Relaxed crystal structures

PtAl (P213), relaxed in LDA:
{"group": "P2_13", "cell": {"a": 4.834}, "sites": [["Pt", "4a", 0.0956, 0.0956, 0.0956], ["Al", "4a", 0.4059, 0.4059, 0.4059]]}
